Relaxed structures: P63/mmc Sc2O2S(0001) on 4H SiC(10-10)

6 cells of Sc2O2S(0001) on 2 of SiC(10-10), with [1-100] along [1-210]; the film is strained by +0.6% and −4.9% in the plane and +1.8% along its normal. The learned potential PET-MAD placed the film on the substrate, for up to three pairs of terminations. DFT then relaxed up to 6 Å on each side of the interface, with the rest of the substrate held and the rest of the film rigid, and the same atoms of each slab alone.

The interface (56 C, 36 O, 18 S, 36 Sc and 56 Si atoms), relaxed in r2SCAN+rVV10:
202
Lattice="6.1479 0 0 0 10.0628 0 0 0 50.4" pbc="T T F"
C 1.536 0.694 6.819
C 4.61 0.694 6.819
Si 1.536 2.399 6.881
Si 4.61 2.399 6.881
C 3.072 3.258 7.438
C 6.146 3.258 7.438
Si 3.072 9.985 7.428
Si 6.146 9.985 7.428
Si 3.072 5.066 7.734
Si 6.146 5.066 7.734
C 3.071 8.194 7.665
C 6.146 8.194 7.665
Si 1.535 7.62 8.4
Si 4.609 7.62 8.4
C 1.536 5.689 8.472
C 4.61 5.689 8.472
C 3.073 0.627 9.346
C 6.147 0.627 9.346
Si 0 2.467 9.381
Si 3.074 2.467 9.381
Si 1.536 0.002 10.217
Si 4.61 0.002 10.217
C 1.536 3.169 10.204
C 4.61 3.169 10.204
Si 1.537 5.047 10.277
Si 4.611 5.047 10.277
C 1.536 8.179 10.253
C 4.61 8.179 10.253
C 3.073 5.664 11.121
C 6.147 5.664 11.121
Si 0 7.579 11.115
Si 3.074 7.579 11.115
C 1.537 0.625 12.011
C 4.611 0.625 12.011
Si 1.537 2.516 12.011
Si 4.611 2.516 12.011
Si 0 0.001 12.898
Si 3.074 0.001 12.898
C 0 3.147 12.898
C 3.074 3.147 12.898
Si 0 5.033 12.898
Si 3.074 5.033 12.898
C 0 8.178 12.898
C 3.074 8.178 12.898
C 1.537 5.656 13.785
C 4.611 5.656 13.785
Si 1.537 7.548 13.785
Si 4.611 7.548 13.785
C 0 0.625 14.673
C 3.074 0.625 14.673
Si 0 2.516 14.673
Si 3.074 2.516 14.673
Si 1.537 0.001 15.56
Si 4.611 0.001 15.56
C 1.537 3.147 15.56
C 4.611 3.147 15.56
Si 1.537 5.033 15.56
Si 4.611 5.033 15.56
C 1.537 8.178 15.56
C 4.611 8.178 15.56
C 0 5.656 16.448
C 3.074 5.656 16.448
Si 0 7.548 16.448
Si 3.074 7.548 16.448
C 1.537 0.625 17.335
C 4.611 0.625 17.335
Si 1.537 2.516 17.335
Si 4.611 2.516 17.335
Si 0 0.001 18.222
Si 3.074 0.001 18.222
C 0 3.147 18.222
C 3.074 3.147 18.222
Si 0 5.033 18.222
Si 3.074 5.033 18.222
C 0 8.178 18.222
C 3.074 8.178 18.222
C 1.537 5.656 19.11
C 4.611 5.656 19.11
Si 1.537 7.548 19.11
Si 4.611 7.548 19.11
C 3.066 0.627 20.011
C 6.144 0.625 20.008
Si 3.068 2.521 20.012
Si 6.146 2.52 20.008
Si 1.528 0.016 20.911
Si 4.605 0.016 20.894
C 1.53 3.128 20.903
C 4.61 3.141 20.889
Si 1.545 5.01 20.872
Si 4.601 5.019 20.882
C 1.546 8.191 20.881
C 4.615 8.187 20.873
C 0.013 5.687 21.714
Si 3.084 7.524 21.729
Si 0.008 7.559 21.731
C 3.061 5.644 21.78
C 1.507 0.616 22.734
C 4.599 0.632 22.684
Si 1.511 2.535 22.738
Si 4.617 2.558 22.71
Si 6.131 5.059 23.449
C 3.061 3.131 23.549
C 0.014 8.169 23.53
C 3.111 8.156 23.505
Si 3.071 10.025 23.518
C 6.137 3.219 23.559
Si 3.063 4.975 23.588
Si 6.099 10.057 23.596
Si 4.643 7.418 24.279
Si 1.575 7.519 24.32
C 4.625 5.62 24.374
C 1.526 5.665 24.561
O 3.122 0.32 25.174
O 5.894 0.372 25.193
Sc 3.275 2.307 25.574
Sc 0.185 3.942 25.753
O 1.658 8.294 25.834
O 4.64 7.663 25.977
O 1.423 2.489 26.131
O 4.432 3.695 26.285
Sc 3.651 5.469 26.549
Sc 3.386 9.052 26.731
Sc 0.584 0.879 26.857
Sc 0.324 7.368 26.982
S 5.582 5.589 28.336
S 2.567 0.62 28.413
S 2.495 7.276 28.402
S 5.549 9.094 28.418
S 5.585 2.269 28.549
S 2.501 4.036 28.531
Sc 3.543 2.351 30.215
Sc 0.488 3.949 30.219
Sc 0.418 0.661 30.316
Sc 3.478 5.618 30.27
Sc 0.419 7.325 30.324
Sc 3.486 9.015 30.309
O 4.549 0.598 30.83
O 1.525 2.284 30.832
O 4.602 4.006 30.821
O 1.466 5.691 30.833
O 4.562 7.339 30.779
O 1.479 8.999 30.797
O 0.393 0.627 32.471
O 3.467 2.304 32.471
O 0.393 3.982 32.471
O 3.467 5.659 32.471
O 0.393 7.336 32.471
O 3.467 9.013 32.471
Sc 4.527 0.627 33.017
Sc 1.453 2.304 33.017
Sc 4.527 3.981 33.017
Sc 1.453 5.658 33.017
Sc 4.527 7.335 33.017
Sc 1.453 9.013 33.017
S 2.462 0.626 34.83
S 5.536 2.303 34.83
S 2.462 3.98 34.83
S 5.536 5.657 34.83
S 2.462 7.335 34.83
S 5.536 9.012 34.83
Sc 4.527 0.626 36.642
Sc 1.453 2.304 36.642
Sc 4.527 3.981 36.642
Sc 1.453 5.658 36.642
Sc 4.527 7.335 36.642
Sc 1.453 9.012 36.642
O 0.393 0.626 37.188
O 3.467 2.303 37.188
O 0.393 3.981 37.188
O 3.467 5.658 37.188
O 0.393 7.335 37.188
O 3.467 9.012 37.188
O 4.57 0.626 38.833
O 1.496 2.303 38.833
O 4.57 3.98 38.833
O 1.496 5.657 38.833
O 4.57 7.335 38.833
O 1.496 9.012 38.833
Sc 0.434 0.627 39.371
Sc 3.508 2.304 39.371
Sc 0.434 3.982 39.371
Sc 3.508 5.659 39.371
Sc 0.434 7.336 39.371
Sc 3.508 9.013 39.371
S 2.501 0.625 41.178
S 5.575 2.303 41.178
S 2.501 3.98 41.178
S 5.575 5.657 41.178
S 2.501 7.334 41.178
S 5.575 9.011 41.178
Sc 0.444 0.629 42.975
Sc 3.518 2.306 42.975
Sc 0.444 3.983 42.975
Sc 3.518 5.66 42.975
Sc 0.444 7.337 42.975
Sc 3.518 9.015 42.975
O 4.563 0.628 43.581
O 1.489 2.305 43.581
O 4.563 3.982 43.581
O 1.489 5.66 43.581
O 4.563 7.337 43.581
O 1.489 9.014 43.581

The strained slab of P63/mmc Sc2O2S(0001) alone (36 O, 18 S and 36 Sc atoms), relaxed in r2SCAN+rVV10:
90
Lattice="6.1479 0 0 0 10.0628 0 0 0 30.72" pbc="T T F"
O 4.54 0.653 6.604
O 1.466 2.33 6.604
O 4.54 4.007 6.604
O 1.466 5.684 6.604
O 4.54 7.361 6.604
O 1.466 9.038 6.604
Sc 0.423 0.653 7.203
Sc 3.497 2.33 7.202
Sc 0.423 4.008 7.202
Sc 3.497 5.684 7.202
Sc 0.423 7.362 7.202
Sc 3.497 9.039 7.202
S 2.48 0.653 9.004
S 5.554 2.33 9.004
S 2.48 4.007 9.004
S 5.554 5.684 9.004
S 2.48 7.361 9.004
S 5.554 9.038 9.004
Sc 0.411 0.653 10.815
Sc 3.485 2.33 10.815
Sc 0.411 4.007 10.815
Sc 3.485 5.684 10.815
Sc 0.411 7.361 10.815
Sc 3.485 9.038 10.815
O 4.545 0.652 11.356
O 1.471 2.33 11.356
O 4.545 4.007 11.356
O 1.471 5.684 11.356
O 4.545 7.361 11.356
O 1.471 9.038 11.356
O 0.372 0.653 13.004
O 3.446 2.33 13.004
O 0.372 4.007 13.004
O 3.446 5.684 13.004
O 0.372 7.361 13.004
O 3.446 9.038 13.004
Sc 4.506 0.652 13.55
Sc 1.432 2.329 13.55
Sc 4.506 4.006 13.55
Sc 1.432 5.684 13.55
Sc 4.506 7.361 13.55
Sc 1.432 9.038 13.55
S 2.441 0.651 15.362
S 5.515 2.329 15.362
S 2.441 4.006 15.362
S 5.515 5.683 15.362
S 2.441 7.36 15.362
S 5.515 9.037 15.362
Sc 4.506 0.652 17.174
Sc 1.432 2.329 17.174
Sc 4.506 4.006 17.174
Sc 1.432 5.683 17.174
Sc 4.506 7.36 17.174
Sc 1.432 9.037 17.174
O 0.372 0.652 17.72
O 3.446 2.329 17.72
O 0.372 4.006 17.72
O 3.446 5.683 17.72
O 0.372 7.36 17.72
O 3.446 9.037 17.72
O 4.549 0.651 19.365
O 1.475 2.329 19.365
O 4.549 4.006 19.365
O 1.475 5.683 19.365
O 4.549 7.36 19.365
O 1.475 9.037 19.365
Sc 0.413 0.653 19.904
Sc 3.487 2.33 19.904
Sc 0.413 4.007 19.904
Sc 3.487 5.684 19.904
Sc 0.413 7.361 19.904
Sc 3.487 9.038 19.904
S 2.48 0.651 21.711
S 5.554 2.328 21.711
S 2.48 4.005 21.711
S 5.554 5.682 21.711
S 2.48 7.359 21.711
S 5.554 9.037 21.711
Sc 0.423 0.654 23.508
Sc 3.497 2.331 23.508
Sc 0.423 4.009 23.508
Sc 3.497 5.686 23.508
Sc 0.423 7.363 23.508
Sc 3.497 9.04 23.508
O 4.542 0.654 24.114
O 1.468 2.331 24.114
O 4.542 4.008 24.114
O 1.468 5.685 24.114
O 4.542 7.362 24.114
O 1.468 9.039 24.114
